Relaxed surfaces of AlHfPd2 (Fm-3m)

Miller indices refer to the conventional cell with roughly a = 6.4 Å. A slab's termination, or an adsorbate's site, needn't be the most stable one. Unless it was free, the lattice is the bulk crystal's, which may come from another functional.

A (110) slab (4 Al, 4 Hf and 8 Pd atoms), relaxed in RPBE:
16
Lattice="4.5813 0 0 0 6.4789 0 0 0 21.872" pbc="T T F"
Hf 0 3.239 7.456
Al 0 0 7.593
Pd 2.291 1.6 7.597
Pd 2.291 4.879 7.597
Al 2.291 3.239 9.749
Hf 2.291 0 9.786
Pd 0 1.718 9.75
Pd 0 4.761 9.75
Al 0 0 12.123
Pd 2.291 1.522 12.122
Hf 0 3.239 12.086
Pd 2.291 4.957 12.122
Pd 0 1.64 14.275
Al 2.291 3.239 14.279
Pd 0 4.839 14.275
Hf 2.291 0 14.416

A (110) slab with H added as an adsorbate (8 Al, 1 H, 8 Hf and 16 Pd atoms), relaxed in RPBE with the first 16 atoms held:
33
Lattice="4.5813 6.4789 0 -4.5813 6.4789 0 0 0 21.872" pbc="T T F"
Hf 0 3.239 6.206
Hf 0 9.718 6.206
Al 0 0 6.343
Pd -2.291 4.879 6.347
Pd 2.291 4.879 6.347
Al 0 6.479 6.343
Pd -2.291 8.079 6.347
Pd 2.291 8.079 6.347
Pd 0 1.718 8.5
Al -2.291 3.239 8.499
Al 2.291 3.239 8.499
Pd 0 4.761 8.5
Hf -2.291 6.479 8.536
Hf 2.291 6.479 8.536
Pd 0 8.197 8.5
Pd 0 11.24 8.5
Hf 0.034 3.213 10.837
Al 0.034 6.479 10.81
Hf 0.034 9.745 10.837
Pd -2.23 4.965 10.891
Pd 2.308 4.954 10.882
Al -4.544 6.479 10.891
Pd -2.23 7.993 10.891
Pd 2.308 8.004 10.882
Pd 0.056 1.621 13.047
Al -2.24 3.242 13.011
Pd 0.033 4.822 13.024
Pd 0.033 8.136 13.024
Al -2.24 9.716 13.011
Pd 0.056 11.337 13.047
Hf -2.23 6.479 13.169
Hf 2.324 6.479 13.159
H 0.294 6.479 14.09

A (110) slab with H added as an adsorbate (8 Al, 1 H, 8 Hf and 16 Pd atoms), relaxed in RPBE with the first 16 atoms held:
33
Lattice="4.5813 6.4789 0 -4.5813 6.4789 0 0 0 21.872" pbc="T T F"
Hf 0 3.239 6.206
Hf 0 9.718 6.206
Al 0 0 6.343
Pd -2.291 4.879 6.347
Pd 2.291 4.879 6.347
Al 0 6.479 6.343
Pd -2.291 8.079 6.347
Pd 2.291 8.079 6.347
Pd 0 1.718 8.5
Al -2.291 3.239 8.499
Al 2.291 3.239 8.499
Pd 0 4.761 8.5
Hf -2.291 6.479 8.536
Hf 2.291 6.479 8.536
Pd 0 8.197 8.5
Pd 0 11.24 8.5
Hf 0.099 3.247 10.845
Pd -2.193 4.924 10.842
Hf 0.098 9.676 10.825
Pd 2.412 4.956 10.854
Al -4.473 6.47 10.866
Al 0.095 6.458 10.878
Pd -2.203 7.992 10.902
Pd 2.445 7.976 10.901
Al -2.146 3.229 13.015
Pd 0.149 4.854 13.041
Pd 0.137 8.059 13.02
Al -2.168 9.736 12.997
Pd 0.12 11.219 12.978
Pd 0.112 1.68 13.111
Hf -2.192 6.457 13.171
Hf 2.447 6.465 13.157
H -3.757 7.033 14.387

A (110) slab with H added as an adsorbate (8 Al, 1 H, 8 Hf and 16 Pd atoms), relaxed in RPBE with the first 16 atoms held:
33
Lattice="4.5813 6.4789 0 -4.5813 6.4789 0 0 0 21.872" pbc="T T F"
Hf 0 3.239 6.206
Hf 0 9.718 6.206
Al 0 0 6.343
Pd -2.291 4.879 6.347
Pd 2.291 4.879 6.347
Al 0 6.479 6.343
Pd -2.291 8.079 6.347
Pd 2.291 8.079 6.347
Pd 0 1.718 8.5
Al -2.291 3.239 8.499
Al 2.291 3.239 8.499
Pd 0 4.761 8.5
Hf -2.291 6.479 8.536
Hf 2.291 6.479 8.536
Pd 0 8.197 8.5
Pd 0 11.24 8.5
Hf 0 3.242 10.824
Pd -2.291 4.92 10.841
Pd 2.291 4.967 10.841
Pd -2.291 8.038 10.839
Pd 2.291 8.001 10.839
Hf 0 9.72 10.824
Al -4.548 6.48 10.891
Al -0.033 6.48 10.891
Pd 0.011 1.662 12.997
Al 2.291 3.25 12.998
Pd -0.005 4.816 13.001
Pd -0.011 8.141 12.997
Al 2.291 9.711 13.003
Pd 0.005 11.295 13.001
Hf 2.291 6.481 13.12
Hf -2.291 6.478 13.376
H -2.291 6.481 15.238

A (110) slab (8 Al, 8 Hf and 16 Pd atoms), relaxed in RPBE with the first 16 atoms held:
32
Lattice="4.5813 6.4789 0 -4.5813 6.4789 0 0 0 21.872" pbc="T T F"
Hf 0 3.239 6.206
Hf 0 9.718 6.206
Al 0 0 6.343
Pd -2.291 4.879 6.347
Pd 2.291 4.879 6.347
Al 0 6.479 6.343
Pd -2.291 8.079 6.347
Pd 2.291 8.079 6.347
Pd 0 1.718 8.5
Al -2.291 3.239 8.499
Al 2.291 3.239 8.499
Pd 0 4.761 8.5
Hf -2.291 6.479 8.536
Hf 2.291 6.479 8.536
Pd 0 8.197 8.5
Pd 0 11.24 8.5
Hf 0.019 3.239 10.831
Hf 0.019 9.719 10.831
Pd -2.267 4.951 10.862
Pd 2.312 4.953 10.865
Al -4.562 6.479 10.864
Al 0.02 6.479 10.867
Pd -2.267 8.007 10.862
Pd 2.312 8.005 10.865
Pd 0.022 1.638 13.021
Al -2.269 3.239 13.021
Pd 0.022 4.839 13.021
Pd 0.022 8.119 13.021
Al -2.269 9.719 13.021
Pd 0.022 11.32 13.021
Hf -2.266 6.479 13.152
Hf 2.311 6.479 13.156
